Relaxed point defects in Be8S5Se3 (P3m1)

Each is one defect in a periodic cell, named by the atoms that it adds and removes. Nearby atoms may have rearranged, and its site needn't be the most stable one. Unless it was free, the lattice is the bulk crystal's, which may come from another functional.

Be in place of one Se atom (Be57S35Se20, charge +2), loosely relaxed in r2SCAN:
112
Lattice="-7.0279 -6.0863 0 -8.7848 3.0432 0 -1.757 3.0432 -23.1565" pbc="T T T"
Be -8.788 -1.009 -23.151
Be -3.514 2.001 -23.151
Be -12.28 -1.01 -23.148
Be -14.042 2.021 -23.149
Be -10.541 2.023 -23.107
Be -7.045 2.032 -23.15
Be -8.79 5.057 -23.149
S -12.291 -1.012 -21.053
S -8.778 -1.009 -21.055
S -14.043 2.02 -21.053
S -7.029 2.024 -21.054
S -3.505 2.02 -21.055
S -8.789 5.064 -21.054
S -10.537 2.025 -21.032
Be -10.534 -2.025 -20.36
Be -7.022 -2.028 -20.361
Be -5.264 1.013 -20.36
Be -7.025 4.059 -20.359
Be -12.292 1.014 -20.345
Be -8.777 1.017 -20.346
Be -10.538 4.059 -20.346
S -10.54 -2.027 -18.238
S -7.026 -2.027 -18.238
S -12.298 1.016 -18.229
S -8.782 1.016 -18.229
S -5.27 1.016 -18.238
S -10.541 4.06 -18.229
S -7.026 4.06 -18.238
Be -15.812 -1.017 -17.554
Be -12.299 -1.017 -17.554
Be -8.784 -1.018 -17.561
Be -5.271 -1.016 -17.554
Be -10.542 2.027 -17.55
Be -7.026 2.028 -17.555
Be -3.515 2.026 -17.554
S -15.811 -1.016 -15.414
S -12.299 -1.015 -15.414
S -8.784 -1.016 -15.417
S -5.27 -1.014 -15.414
S -10.543 2.029 -15.411
S -7.026 2.03 -15.414
S -3.514 2.027 -15.414
Be -10.546 -2.028 -14.764
Be -7.022 -2.028 -14.763
Be -8.783 1.024 -14.764
Be -14.054 -2.025 -14.745
Be -12.298 1.018 -14.746
Be -5.271 1.019 -14.745
Be -10.54 4.062 -14.746
S -14.058 -2.024 -12.588
S -10.551 -2.027 -12.592
S -7.027 -2.028 -12.591
S -12.306 1.019 -12.588
S -8.788 1.025 -12.592
S -5.272 1.021 -12.587
S -1.758 1.016 -12.588
Be -8.79 -1.013 -12.145
Be -15.819 -1.024 -11.924
Be -12.31 -1.007 -11.925
Be -5.271 -1.005 -11.927
Be -10.556 2.028 -11.927
Be -7.023 2.033 -11.926
Be -3.512 2.022 -11.927
S -7.027 -4.058 -9.756
S -12.301 -1.012 -9.759
S -5.27 -1.011 -9.762
S -10.546 2.032 -9.761
S -7.027 2.035 -9.76
S -3.512 2.027 -9.763
S -8.784 -1.012 -9.681
Be -10.614 -2.068 -9.128
Be -6.958 -2.063 -9.141
Be -14.054 -2.022 -9.087
Be -12.301 1.018 -9.095
Be -5.269 1.022 -9.097
Be -1.754 1.018 -9.093
Be -8.783 1.107 -9.133
Be -8.784 -1.009 -7.606
Se -12.336 1.022 -6.851
Se -5.25 1.051 -6.855
Se -14.054 -2.022 -6.838
Se -1.739 0.985 -6.846
Se -10.51 -2.003 -6.72
Se -7.063 -2.005 -6.704
Se -8.783 0.988 -6.721
Be -10.495 -4.11 -6.006
Be -7.042 -4.122 -5.994
Be -12.343 -0.973 -5.998
Be -5.248 -0.943 -6.004
Be -10.613 2.011 -6.004
Be -6.972 2.043 -6.001
Be -8.767 -1.026 -5.219
Se -10.476 -4.023 -3.816
Se -7.019 -4.011 -3.808
Se -12.24 -1.035 -3.812
Se -5.324 -0.967 -3.815
Se -10.557 1.963 -3.815
Se -7.041 1.99 -3.813
Be -10.398 -1.961 -3.059
Be -7.168 -1.935 -3.063
Be -8.791 0.848 -3.059
Be -8.742 -5.107 -2.987
Be -14.046 -2.044 -2.975
Be -3.567 -2.039 -2.99
Be -5.244 1.063 -2.986
Se -10.507 -2.011 -0.85
Se -7.059 -2.008 -0.851
Se -8.784 0.977 -0.853
Se -8.772 -5.089 -0.8
Se -14.052 -2.03 -0.796
Se -3.533 -2.03 -0.801
Se -5.257 1.03 -0.798

Be in place of one Se atom (Be57S35Se20, charge +4), loosely relaxed in r2SCAN:
112
Lattice="-7.0279 -6.0863 0 -8.7848 3.0432 0 -1.757 3.0432 -23.1565" pbc="T T T"
Be -8.836 -1.019 -23.052
Be -10.585 2.041 -23.075
Be -14.118 2.056 -23.056
Be -12.342 -1.02 -23.047
Be -7.055 2.053 -23.038
Be -3.566 2.051 -23.042
Be -8.815 5.095 -23.047
S -12.322 -1.005 -20.995
S -8.812 -1.004 -21
S -14.089 2.042 -21
S -10.568 2.042 -21.018
S -7.055 2.045 -20.987
S -3.542 2.044 -20.991
S -8.808 5.092 -20.995
Be -10.564 -2.011 -20.293
Be -7.053 -2.009 -20.293
Be -12.326 1.03 -20.304
Be -8.808 1.029 -20.299
Be -5.295 1.033 -20.293
Be -10.565 4.081 -20.3
Be -7.05 4.078 -20.292
S -10.556 -2.01 -18.2
S -7.047 -2.009 -18.202
S -12.315 1.032 -18.212
S -8.803 1.03 -18.207
S -5.285 1.033 -18.204
S -10.558 4.074 -18.21
S -7.042 4.077 -18.204
Be -15.828 -1.002 -17.538
Be -12.314 -0.998 -17.538
Be -8.8 -1 -17.543
Be -5.285 -1 -17.539
Be -10.559 2.043 -17.542
Be -7.042 2.043 -17.538
Be -3.528 2.041 -17.538
S -15.811 -1.004 -15.419
S -12.298 -0.996 -15.404
S -8.786 -1 -15.386
S -5.269 -0.999 -15.421
S -10.546 2.049 -15.423
S -7.028 2.043 -15.419
S -3.515 2.044 -15.403
Be -10.553 -2.016 -14.867
Be -14.057 -2.016 -14.768
Be -7 -2.028 -14.781
Be -12.295 1.046 -14.767
Be -5.277 1.029 -14.768
Be -8.788 1.064 -14.78
Be -10.532 4.075 -14.77
S -14.05 -2.012 -12.629
S -6.996 -2.027 -12.618
S -5.266 1.027 -12.627
S -1.738 1.021 -12.628
S -12.292 1.054 -12.627
S -8.774 1.059 -12.62
S -10.536 -2.011 -12.476
Be -8.734 -0.974 -12.376
Be -15.806 -1.03 -11.977
Be -5.249 -0.984 -11.969
Be -12.376 -0.932 -11.966
Be -3.497 1.939 -11.965
Be -10.548 2.048 -11.966
Be -6.996 2.052 -11.973
Be -10.527 -2.012 -10.148
S -6.986 -4.074 -9.814
S -12.293 -0.965 -9.824
S -5.228 -1 -9.805
S -3.493 2.016 -9.816
S -10.53 2.072 -9.806
S -6.98 2.056 -9.827
S -8.743 -0.982 -9.639
Be -6.935 -2.067 -9.29
Be -13.991 -2.03 -9.183
Be -12.255 1.045 -9.153
Be -5.258 1.028 -9.179
Be -1.726 1.057 -9.213
Be -8.754 1.172 -9.179
Be -8.801 -0.988 -7.558
Se -13.885 -2.079 -6.883
Se -6.919 -2.063 -6.901
Se -5.257 0.98 -6.887
Se -8.759 1.072 -6.907
Se -12.258 1.006 -6.85
Se -1.718 1.029 -6.842
Se -10.377 -2.002 -6.509
Be -6.835 -4.194 -6.16
Be -6.992 1.982 -6.073
Be -10.609 -4.13 -6.03
Be -5.2 -1.004 -6.015
Be -10.52 1.978 -6.026
Be -12.249 -0.973 -5.946
Be -8.585 -2.91 -5.735
Se -7.21 -3.938 -3.898
Se -10.598 -4.073 -3.771
Se -12.36 -0.97 -3.754
Se -5.317 -0.976 -3.803
Se -10.577 1.988 -3.805
Se -7.085 2.009 -3.829
Be -14.087 -2.041 -2.956
Be -8.866 -5.096 -2.913
Be -3.553 -1.986 -2.893
Be -5.355 1.021 -2.897
Be -10.96 -2.226 -2.777
Be -6.705 -2.177 -2.785
Be -8.824 1.417 -2.784
Se -8.828 -5.052 -0.753
Se -14.115 -2.005 -0.782
Se -10.592 -2.014 -0.731
Se -7.062 -2.013 -0.736
Se -3.554 -2.002 -0.733
Se -8.824 1.037 -0.726
Se -5.32 1.034 -0.738

Be in place of one Se atom (Be57S35Se20, charge -2), loosely relaxed in r2SCAN:
112
Lattice="-7.0279 -6.0863 0 -8.7848 3.0432 0 -1.757 3.0432 -23.1565" pbc="T T T"
S -12.281 -1.009 -21.037
S -8.768 -1.016 -21.034
S -14.039 2.031 -21.035
S -10.529 2.034 -21.035
S -7.01 2.034 -21.03
S -3.499 2.035 -21.034
S -8.767 5.076 -21.033
Be -10.525 -2.02 -20.355
Be -7.01 -2.022 -20.353
Be -12.282 1.023 -20.355
Be -8.768 1.022 -20.359
Be -5.254 1.023 -20.356
Be -10.525 4.068 -20.356
Be -7.008 4.067 -20.356
S -10.528 -2.02 -18.231
S -7.013 -2.02 -18.229
S -12.284 1.023 -18.232
S -8.771 1.023 -18.233
S -5.256 1.021 -18.231
S -10.527 4.066 -18.232
S -7.012 4.067 -18.231
Be -15.799 -1.011 -17.534
Be -12.284 -1.009 -17.536
Be -8.771 -1.01 -17.534
Be -5.256 -1.01 -17.533
Be -10.528 2.033 -17.537
Be -7.013 2.033 -17.537
Be -3.501 2.033 -17.536
S -15.796 -1.011 -15.43
S -12.281 -1.008 -15.432
S -8.768 -1.008 -15.43
S -5.253 -1.009 -15.428
S -10.527 2.034 -15.432
S -7.009 2.034 -15.433
S -3.498 2.033 -15.431
Be -14.034 -2.02 -14.721
Be -10.525 -2.021 -14.721
Be -7.009 -2.02 -14.715
Be -12.281 1.024 -14.714
Be -8.768 1.03 -14.723
Be -5.253 1.025 -14.715
Be -10.526 4.066 -14.718
S -14.034 -2.025 -12.635
S -10.531 -2.025 -12.635
S -7.019 -2.026 -12.634
S -12.287 1.019 -12.624
S -8.774 1.034 -12.636
S -5.259 1.021 -12.625
S -1.748 1.016 -12.63
Be -15.795 -1.032 -11.904
Be -12.282 -1.015 -11.904
Be -8.78 -0.997 -11.921
Be -5.271 -1.018 -11.896
Be -10.535 2.029 -11.896
Be -7.018 2.033 -11.902
Be -3.501 2.028 -11.902
S -8.772 -0.991 -9.865
S -7.003 -4.07 -9.849
S -12.277 -1.021 -9.82
S -5.276 -1.014 -9.827
S -10.546 2.024 -9.808
S -7.025 2.029 -9.819
S -3.497 2.026 -9.818
Be -10.482 -2.017 -9.152
Be -14.047 -2.02 -9.121
Be -12.318 1.015 -9.096
Be -8.788 1.009 -9.114
Be -5.271 1.019 -9.086
Be -1.715 1.029 -9.121
Be -7.014 -1.993 -8.976
Be -7.93 -2.378 -7.117
Se -10.289 -2.053 -6.932
Se -13.966 -2.028 -6.892
Se -5.329 0.928 -6.904
Se -12.518 1.023 -6.899
Se -1.697 1.044 -6.894
Se -8.864 1.098 -6.883
Be -6.302 -1.669 -6.688
Be -10.575 -4.113 -6.167
Be -12.182 -0.987 -6.16
Be -6.878 -3.852 -6.13
Be -10.675 2.037 -6.118
Be -7.014 2.041 -6.147
Be -8.308 -0.799 -5.987
Se -10.534 -4.056 -3.875
Se -12.259 -1.007 -3.88
Se -10.55 2.027 -3.855
Se -7.012 2.034 -3.858
Se -6.997 -4.054 -3.832
Se -8.742 -0.983 -3.789
Se -5.272 -1.028 -3.836
Be -8.76 -5.059 -3.104
Be -14.031 -2.018 -3.094
Be -10.513 -2.016 -3.1
Be -3.543 -2.004 -3.073
Be -8.774 1.044 -3.058
Be -5.258 0.974 -3.09
Be -6.974 -2.015 -3.035
Se -8.776 -5.062 -0.819
Se -14.036 -2.019 -0.813
Se -10.528 -2.022 -0.816
Se -7.015 -2.024 -0.772
Se -3.5 -2.024 -0.796
Se -8.773 1.036 -0.793
Se -5.258 1.023 -0.803
Be -10.532 -4.056 -0.014
Be -7.017 -4.062 -0.009
Be -12.284 -1.015 -0.009
Be -8.776 -1.01 -0.01
Be -5.257 -1.011 -0.004
Be -1.752 -1.007 -0.007
Be -7.009 2.036 -0.007

Be in place of one Se atom (Be57S35Se20, charge +3, atomic moments summing to 0.4 μB), loosely relaxed in r2SCAN:
112
Lattice="-7.0279 -6.0863 0 -8.7848 3.0432 0 -1.757 3.0432 -23.1565" pbc="T T T"
Be -12.325 -1.042 -23.083
Be -8.825 -1.017 -23.114
Be -14.103 2.036 -23.086
Be -10.562 2.014 -23.099
Be -7.076 2.025 -23.107
Be -3.562 2.027 -23.077
Be -8.804 5.077 -23.079
S -12.319 -1.02 -21.013
S -8.808 -1.01 -21.034
S -14.079 2.027 -21.014
S -10.563 2.027 -21.028
S -7.06 2.024 -21.028
S -3.538 2.028 -21.01
S -8.808 5.073 -21.011
Be -10.558 -2.022 -20.324
Be -7.052 -2.02 -20.324
Be -12.32 1.015 -20.323
Be -8.805 1.015 -20.325
Be -5.296 1.019 -20.323
Be -10.563 4.063 -20.32
Be -7.049 4.057 -20.323
S -10.556 -2.023 -18.215
S -7.047 -2.022 -18.218
S -12.315 1.018 -18.218
S -8.803 1.018 -18.219
S -5.288 1.021 -18.218
S -10.559 4.061 -18.216
S -7.042 4.061 -18.218
Be -8.801 -1.013 -17.551
Be -15.828 -1.014 -17.549
Be -12.314 -1.014 -17.547
Be -5.289 -1.013 -17.548
Be -10.559 2.028 -17.546
Be -7.045 2.029 -17.546
Be -3.531 2.029 -17.547
S -15.815 -1.013 -15.421
S -12.302 -1.011 -15.404
S -8.792 -1.014 -15.399
S -5.277 -1.012 -15.421
S -10.549 2.034 -15.419
S -7.034 2.03 -15.419
S -3.52 2.033 -15.404
Be -14.064 -2.027 -14.761
Be -10.551 -2.025 -14.843
Be -7.017 -2.033 -14.77
Be -12.302 1.032 -14.76
Be -8.791 1.037 -14.77
Be -5.283 1.017 -14.76
Be -10.535 4.064 -14.761
S -14.061 -2.019 -12.62
S -7.011 -2.031 -12.606
S -12.304 1.042 -12.618
S -8.779 1.039 -12.611
S -5.275 1.017 -12.617
S -1.742 1.013 -12.62
S -10.541 -2.019 -12.476
Be -8.737 -0.981 -12.184
Be -10.551 2.037 -11.953
Be -7.007 2.046 -11.953
Be -15.812 -1.028 -11.945
Be -5.264 -0.997 -11.942
Be -12.382 -0.948 -11.947
Be -3.503 1.931 -11.946
Be -10.559 -2.04 -10.116
S -7 -4.067 -9.785
S -12.309 -0.976 -9.81
S -5.252 -1.003 -9.777
S -3.496 1.998 -9.809
S -10.541 2.059 -9.812
S -6.99 2.058 -9.814
S -8.751 -0.987 -9.696
Be -6.956 -2.065 -9.24
Be -8.765 1.183 -9.165
Be -14.014 -2.028 -9.12
Be -12.265 1.039 -9.123
Be -5.265 1.035 -9.131
Be -1.729 1.031 -9.132
Be -8.82 -0.991 -7.598
Se -13.957 -2.031 -6.854
Se -12.278 1.011 -6.86
Se -5.217 1.041 -6.872
Se -1.716 0.997 -6.87
Se -8.745 1.064 -6.915
Se -6.991 -2.02 -6.767
Se -10.35 -1.973 -6.467
Be -6.974 -4.155 -6.068
Be -10.53 2 -6.076
Be -6.975 2.016 -6.072
Be -10.484 -4.114 -6.019
Be -12.258 -0.981 -5.971
Be -5.195 -0.96 -6.027
Be -8.573 -1.75 -5.197
Se -10.535 -4.105 -3.781
Se -7.064 -4.079 -3.842
Se -12.31 -1.017 -3.769
Se -5.311 -1.009 -3.819
Se -10.567 1.948 -3.837
Se -7.038 1.981 -3.836
Be -8.792 -5.126 -2.954
Be -14.065 -2.053 -2.957
Be -7.01 -2.078 -3.012
Be -3.556 -2.033 -2.933
Be -5.3 0.992 -2.938
Be -10.819 -2.213 -2.839
Be -8.8 1.347 -2.838
Se -8.813 -5.083 -0.775
Se -14.09 -2.027 -0.776
Se -7.083 -2.021 -0.841
Se -3.552 -2.022 -0.761
Se -8.816 1.017 -0.753
Se -5.304 1.017 -0.764
Se -10.573 -2.033 -0.749

Be in place of one Se atom (Be57S35Se20, charge -1, atomic moments summing to 0.5 μB), loosely relaxed in r2SCAN:
112
Lattice="-7.0279 -6.0863 0 -8.7848 3.0432 0 -1.757 3.0432 -23.1565" pbc="T T T"
Be -10.535 2.038 -23.154
Be -8.765 5.082 -23.154
Be -7.008 2.039 -23.146
S -12.281 -1.007 -21.041
S -8.767 -1.013 -21.037
S -14.039 2.036 -21.038
S -10.529 2.038 -21.037
S -7.008 2.038 -21.03
S -3.498 2.038 -21.038
S -8.766 5.079 -21.037
Be -10.524 -2.018 -20.354
Be -7.009 -2.019 -20.353
Be -12.282 1.026 -20.354
Be -8.767 1.025 -20.357
Be -5.252 1.026 -20.353
Be -10.525 4.071 -20.355
Be -7.008 4.07 -20.353
S -10.528 -2.02 -18.235
S -7.013 -2.021 -18.233
S -12.284 1.023 -18.236
S -8.771 1.023 -18.237
S -5.255 1.022 -18.234
S -10.527 4.067 -18.236
S -7.013 4.067 -18.235
Be -15.799 -1.011 -17.542
Be -12.285 -1.01 -17.544
Be -8.772 -1.01 -17.543
Be -5.256 -1.011 -17.541
Be -10.529 2.033 -17.545
Be -7.014 2.033 -17.545
Be -3.501 2.032 -17.543
S -15.796 -1.014 -15.433
S -12.281 -1.011 -15.435
S -8.769 -1.01 -15.434
S -5.253 -1.011 -15.432
S -10.526 2.033 -15.436
S -7.011 2.032 -15.436
S -3.498 2.032 -15.434
Be -14.035 -2.022 -14.736
Be -10.525 -2.023 -14.735
Be -7.01 -2.022 -14.735
Be -12.279 1.021 -14.732
Be -8.768 1.027 -14.738
Be -5.254 1.024 -14.732
Be -10.526 4.064 -14.732
S -14.034 -2.025 -12.636
S -10.53 -2.027 -12.635
S -7.017 -2.026 -12.641
S -12.282 1.017 -12.629
S -8.774 1.031 -12.638
S -5.26 1.023 -12.63
S -1.747 1.017 -12.63
Be -15.793 -1.024 -11.931
Be -12.282 -1.017 -11.922
Be -8.776 -1.001 -11.943
Be -5.264 -1.017 -11.933
Be -10.531 2.029 -11.917
Be -7.021 2.033 -11.921
Be -3.502 2.027 -11.922
S -6.998 -4.062 -9.852
S -8.766 -0.996 -9.867
S -5.258 -1.012 -9.851
S -12.272 -1.023 -9.818
S -10.534 2.029 -9.808
S -7.029 2.032 -9.817
S -3.499 2.026 -9.816
Be -10.483 -2.017 -9.169
Be -1.714 1.034 -9.15
Be -14.044 -2.016 -9.134
Be -6.988 -2.002 -9.063
Be -12.3 1.015 -9.123
Be -8.786 1.002 -9.124
Be -5.278 1.013 -9.127
Be -7.84 -2.406 -7.168
Se -10.322 -2.075 -6.915
Se -13.993 -2.004 -6.882
Se -5.381 0.878 -6.917
Se -12.484 1.029 -6.912
Se -8.85 1.026 -6.865
Se -1.677 1.088 -6.898
Be -6.165 -1.461 -6.726
Be -10.587 -4.156 -6.133
Be -12.203 -0.979 -6.125
Be -10.64 2.038 -6.097
Be -7.045 2.04 -6.115
Be -6.885 -3.87 -5.984
Be -8.487 -0.931 -5.904
Se -10.543 -4.063 -3.876
Se -12.261 -1.003 -3.87
Se -10.55 2.037 -3.857
Se -7.021 2.034 -3.853
Se -7 -4.044 -3.789
Se -5.282 -1.026 -3.849
Se -8.755 -0.999 -3.747
Be -8.778 -5.059 -3.071
Be -14.02 -2.021 -3.064
Be -10.531 -2.029 -3.061
Be -3.547 -1.995 -3.061
Be -5.266 0.971 -3.07
Be -6.964 -1.998 -2.986
Be -8.78 1.051 -3.038
Se -8.776 -5.057 -0.813
Se -14.032 -2.017 -0.811
Se -10.532 -2.02 -0.809
Se -7.011 -2.016 -0.759
Se -3.5 -2.018 -0.803
Se -8.773 1.039 -0.793
Se -5.26 1.025 -0.808
Be -10.536 -4.054 -0.003
Be -7.014 -4.059 0.002
Be -12.284 -1.006 0.002
Be -1.752 -1.004 0.001

One Be vacancy (Be127S80Se48, charge -2), relaxed in r2SCAN:
255
Lattice="14.0557 0 0 7.0279 12.1726 0 0 0 23.1565" pbc="T T T"
S 3.513 2.029 2.092
S 7.03 2.03 2.082
S 10.541 2.029 2.083
S 14.057 2.029 2.092
S 5.272 5.073 2.082
S 8.785 5.072 2.082
S 12.298 5.073 2.082
S 15.813 5.074 2.082
S 7.028 8.114 2.082
S 10.542 8.115 2.082
S 14.056 8.116 2.08
S 17.57 8.115 2.08
S 8.785 11.16 2.092
S 12.3 11.158 2.082
S 15.813 11.158 2.08
S 19.326 11.158 2.082
Be 1.758 1.016 2.836
Be 5.273 1.016 2.791
Be 8.786 1.016 2.781
Be 12.3 1.015 2.791
Be 3.515 4.059 2.791
Be 7.029 4.059 2.781
Be 10.544 4.059 2.781
Be 14.057 4.059 2.791
Be 5.273 7.102 2.781
Be 8.786 7.103 2.781
Be 12.299 7.102 2.781
Be 15.814 7.101 2.782
Be 7.029 10.145 2.791
Be 10.544 10.146 2.791
Be 14.056 10.146 2.782
Be 17.572 10.146 2.782
S 1.759 1.016 4.921
S 5.281 1.013 4.885
S 8.786 1.015 4.885
S 12.292 1.012 4.885
S 3.517 4.069 4.885
S 7.029 4.06 4.886
S 10.544 4.059 4.886
S 14.056 4.068 4.885
S 5.271 7.103 4.885
S 8.786 7.103 4.886
S 12.301 7.103 4.885
S 15.814 7.104 4.887
S 7.022 10.14 4.885
S 10.551 10.141 4.885
S 14.059 10.144 4.887
S 17.569 10.144 4.887
Be 7.025 2.023 5.589
Be 10.547 2.023 5.589
Be 5.264 5.073 5.589
Be 8.786 5.073 5.583
Be 12.307 5.072 5.59
Be 15.813 5.066 5.592
Be 7.025 8.123 5.589
Be 10.545 8.123 5.589
Be 14.056 8.116 5.581
Be 17.569 8.116 5.581
Be 12.294 11.163 5.592
Be 15.813 11.159 5.581
Be 19.332 11.161 5.592
Be 3.529 2.038 5.656
Be 14.042 2.037 5.656
Be 8.785 11.143 5.656
S 7.05 2.03 7.696
S 10.52 2.031 7.696
S 3.587 2.07 7.684
S 13.983 2.071 7.684
S 5.284 5.091 7.696
S 8.786 5.073 7.695
S 12.29 5.091 7.696
S 15.815 5.063 7.694
S 7.018 8.097 7.696
S 10.552 8.097 7.696
S 14.057 8.115 7.692
S 17.57 8.116 7.692
S 8.785 11.075 7.684
S 12.292 11.163 7.694
S 15.812 11.159 7.692
S 19.333 11.163 7.694
Be 8.786 1.027 8.375
Be 5.234 1.064 8.355
Be 12.337 1.065 8.355
Be 3.54 4 8.355
Be 14.038 4 8.355
Be 7.028 4.057 8.371
Be 10.547 4.058 8.371
Be 5.282 7.096 8.375
Be 8.786 7.107 8.371
Be 12.29 7.096 8.375
Be 15.815 7.08 8.37
Be 7.089 10.156 8.355
Be 10.481 10.155 8.355
Be 14.038 10.155 8.37
Be 17.589 10.156 8.37
S 5.266 1.019 10.503
S 8.786 1.016 10.506
S 12.307 1.018 10.503
S 3.515 4.052 10.503
S 7.027 4.058 10.502
S 10.546 4.058 10.502
S 14.058 4.052 10.503
S 5.272 7.102 10.506
S 8.786 7.106 10.502
S 12.3 7.102 10.506
S 15.814 7.099 10.502
S 14.054 10.147 10.502
S 17.573 10.147 10.502
S 7.035 10.15 10.503
S 10.538 10.151 10.503
S 1.759 1.016 10.553
Be 3.449 1.992 11.179
Be 7.01 2.018 11.181
Be 10.561 2.018 11.181
Be 14.122 1.991 11.179
Be 5.252 5.063 11.181
Be 8.786 5.073 11.181
Be 12.319 5.063 11.181
Be 15.813 5.053 11.172
Be 7.027 8.138 11.181
Be 10.543 8.139 11.181
Be 14.056 8.116 11.178
Be 17.569 8.116 11.178
Be 8.785 11.236 11.179
Be 12.283 11.169 11.172
Be 15.813 11.158 11.178
Be 19.343 11.168 11.172
S 3.523 2.034 13.34
S 7.028 2.029 13.321
S 10.543 2.028 13.321
S 14.048 2.033 13.341
S 5.27 5.072 13.321
S 8.786 5.073 13.319
S 12.3 5.072 13.321
S 15.813 5.068 13.319
S 7.028 8.116 13.321
S 10.543 8.117 13.321
S 14.056 8.116 13.316
S 17.57 8.115 13.316
S 8.785 11.149 13.341
S 12.295 11.161 13.319
S 15.813 11.158 13.316
S 19.33 11.16 13.319
Be 1.758 1.016 13.97
Be 5.265 1.021 13.991
Be 8.786 1.019 13.984
Be 12.307 1.02 13.991
Be 3.516 4.05 13.991
Be 14.056 4.049 13.991
Be 7.028 4.058 13.984
Be 10.545 4.058 13.984
Be 5.275 7.1 13.984
Be 8.786 7.104 13.984
Be 12.297 7.1 13.984
Be 15.814 7.094 13.982
Be 7.037 10.149 13.991
Be 10.535 10.149 13.991
Be 14.051 10.149 13.983
Be 17.577 10.148 13.983
Se 1.758 1.016 16.246
Se 8.786 1.018 16.246
Se 7.029 4.06 16.245
Se 10.543 4.059 16.245
Se 5.274 7.102 16.246
Se 8.786 7.103 16.245
Se 12.299 7.102 16.246
Se 15.814 7.102 16.244
Se 14.056 10.146 16.244
Se 17.571 10.146 16.244
Se 5.271 1.016 16.253
Se 12.302 1.015 16.253
Se 3.514 4.058 16.253
Se 14.059 4.058 16.253
Se 7.029 10.148 16.253
Se 10.543 10.148 16.253
Be 7.026 2.029 17.047
Be 10.543 2.029 17.048
Be 5.269 5.072 17.047
Be 8.785 5.073 17.046
Be 12.3 5.072 17.047
Be 15.813 5.073 17.05
Be 7.028 8.118 17.047
Be 10.542 8.118 17.047
Be 14.056 8.116 17.044
Be 17.57 8.116 17.044
Be 12.299 11.159 17.05
Be 15.813 11.159 17.044
Be 19.326 11.159 17.05
Be 3.509 2.027 17.051
Be 14.061 2.027 17.051
Be 8.785 11.164 17.051
Se 3.514 2.029 19.29
Se 7.027 2.028 19.286
Se 10.543 2.028 19.287
Se 14.056 2.029 19.29
Se 5.27 5.071 19.286
Se 8.785 5.072 19.286
Se 12.3 5.071 19.286
Se 15.813 5.071 19.288
Se 7.028 8.117 19.286
Se 10.542 8.117 19.286
Se 14.056 8.115 19.283
Se 17.57 8.115 19.283
Se 8.785 11.158 19.29
Se 12.297 11.159 19.288
Se 15.813 11.158 19.283
Se 19.328 11.159 19.288
Be 1.758 1.016 20.096
Be 5.271 1.016 20.094
Be 8.786 1.016 20.088
Be 12.301 1.016 20.094
Be 3.515 4.057 20.094
Be 7.029 4.059 20.088
Be 10.543 4.059 20.088
Be 14.057 4.057 20.093
Be 5.272 7.102 20.088
Be 8.786 7.102 20.088
Be 12.3 7.102 20.088
Be 15.814 7.101 20.087
Be 7.03 10.146 20.094
Be 10.542 10.146 20.094
Be 14.056 10.145 20.087
Be 17.571 10.145 20.087
Se 1.758 1.016 22.327
Se 5.273 1.016 22.323
Se 8.786 1.016 22.317
Se 12.3 1.016 22.323
Se 3.516 4.06 22.323
Se 7.03 4.06 22.317
Se 10.543 4.06 22.317
Se 14.057 4.06 22.323
Se 5.273 7.102 22.317
Se 8.786 7.102 22.317
Se 12.3 7.103 22.317
Se 15.814 7.103 22.316
Se 7.029 10.146 22.323
Se 10.543 10.146 22.323
Se 14.058 10.145 22.316
Se 17.57 10.145 22.316
Be 7.029 2.03 23.14
Be 10.541 2.03 23.141
Be 5.272 5.073 23.141
Be 8.785 5.073 23.139
Be 12.298 5.073 23.141
Be 15.813 5.074 23.141
Be 7.028 8.115 23.141
Be 10.542 8.115 23.141
Be 14.056 8.116 23.138
Be 17.57 8.116 23.138
Be 12.3 11.158 23.141
Be 15.813 11.159 23.138
Be 19.325 11.158 23.141
Be 3.514 2.029 23.151
Be 14.056 2.029 23.151
Be 8.785 11.16 23.152
